Relaxed crystal structures

Mg2ScSbN4 (P2/c), relaxed in r2SCAN+rVV10:
{"group": "P2/c", "cell": {"a": 5.462, "b": 6.194, "c": 5.46, "beta": 110.99}, "sites": [["Sb", "2e", 0, 0.1313, 0.25], ["Mg", "2e", 0, 0.624, 0.25], ["Sc", "2f", 0.5, 0.3841, 0.25], ["Mg", "2f", 0.5, 0.8727, 0.25], ["N", "4g", 0.2326, 0.1162, 0.008], ["N", "4g", 0.2513, 0.3688, 0.4909]]}

Mg2GaSbN4 (P2/c), relaxed in r2SCAN+rVV10:
{"group": "P2/c", "cell": {"a": 5.286, "b": 6.223, "c": 5.295, "beta": 107.96}, "sites": [["Sb", "2e", 0, 0.1313, 0.25], ["Mg", "2e", 0, 0.6225, 0.25], ["Ga", "2f", 0.5, 0.3936, 0.25], ["Mg", "2f", 0.5, 0.8719, 0.25], ["N", "4g", 0.2328, 0.118, -0.0013], ["N", "4g", 0.2625, 0.3725, 0.4749]]}

Ca2ScSbN4 (P2/c), relaxed in r2SCAN+rVV10:
{"group": "P2/c", "cell": {"a": 5.838, "b": 6.543, "c": 5.643, "beta": 108.79}, "sites": [["Sb", "2e", 0, 0.1311, 0.25], ["Sc", "2e", 0, 0.6189, 0.25], ["Ca", "2f", 0.5, 0.3776, 0.25], ["Ca", "2f", 0.5, 0.8727, 0.25], ["N", "4g", 0.2115, 0.1175, 0.9953], ["N", "4g", 0.2184, 0.3691, 0.4838]]}

Mg4Sc3Sb2N9 (C2/m), relaxed in r2SCAN+rVV10:
{"group": "C2/m", "cell": {"a": 5.425, "b": 9.449, "c": 7.6, "beta": 89.92}, "sites": [["Sc", "2a", 0, 0, 0], ["Sc", "4g", 0, 0.3316, 0], ["Sb", "4i", 0.3318, 0, 0.3331], ["Mg", "8j", 0.3348, 0.3347, 0.3358], ["N", "4i", 0.6552, 0, 0.1654], ["N", "8j", 0.672, 0.3383, 0.1711], ["N", "2c", 0, 0, 0.5], ["N", "4h", 0, 0.3468, 0.5]]}

Mg2Sc2SbN5 (P-1), relaxed in r2SCAN+rVV10:
{"group": "P-1", "cell": {"a": 5.465, "b": 6.258, "c": 7.006, "alpha": 76.69, "beta": 105.03, "gamma": 107.03}, "sites": [["Sb", "2i", 0.1065, 0.8505, 0.2058], ["Mg", "2i", 0.6972, 0.95, 0.3986], ["Mg", "2i", 0.4971, 0.2499, -0.0002], ["Sc", "2i", 0.0988, 0.3473, 0.203], ["Sc", "2i", 0.69, 0.4451, 0.3921], ["N", "2i", 0.1871, 0.9541, 0.9085], ["N", "2i", 0.3926, 0.1443, 0.2954], ["N", "2i", 0.0041, 0.7511, 0.4919], ["N", "2i", 0.3917, 0.652, 0.2969], ["N", "2i", 0.814, 0.5571, 0.1061]]}

Mg2ScSbN4 (C2/c), relaxed in r2SCAN+rVV10:
{"group": "C2/c", "cell": {"a": 8.751, "b": 8.75, "c": 10.025, "beta": 115.91}, "sites": [["Sb", "8f", 0.3095, 0.3779, 0.125], ["Sc", "8f", 0.3164, 0.871, 0.125], ["Mg", "8f", 0.0631, 0.1258, 0.1284], ["Mg", "8f", 0.0613, 0.6243, 0.1216], ["N", "8f", 0.5619, 0.3742, 0.1377], ["N", "8f", 0.0704, 0.3756, 0.1308], ["N", "8f", 0.3047, 0.1317, 0.1122], ["N", "8f", 0.3096, 0.6199, 0.1193]]}

YMg2SbN4 (P2/c), relaxed in r2SCAN+rVV10:
{"group": "P2/c", "cell": {"a": 5.639, "b": 6.343, "c": 5.608, "beta": 111.75}, "sites": [["Sb", "2e", 0, 0.1279, 0.25], ["Mg", "2e", 0, 0.6262, 0.25], ["Y", "2f", 0.5, 0.3749, 0.25], ["Mg", "2f", 0.5, 0.874, 0.25], ["N", "4g", 0.2283, 0.1093, 0.0044], ["N", "4g", 0.2387, 0.3611, 0.4938]]}

TmMg2SbN4 (P2/c), relaxed in r2SCAN+rVV10:
{"group": "P2/c", "cell": {"a": 5.591, "b": 6.292, "c": 5.572, "beta": 111.68}, "sites": [["Sb", "2e", 0, 0.129, 0.25], ["Mg", "2e", 0, 0.6254, 0.25], ["Tm", "2f", 0.5, 0.3766, 0.25], ["Mg", "2f", 0.5, 0.8733, 0.25], ["N", "4g", 0.2297, 0.1115, 0.0057], ["N", "4g", 0.2425, 0.3635, 0.4932]]}
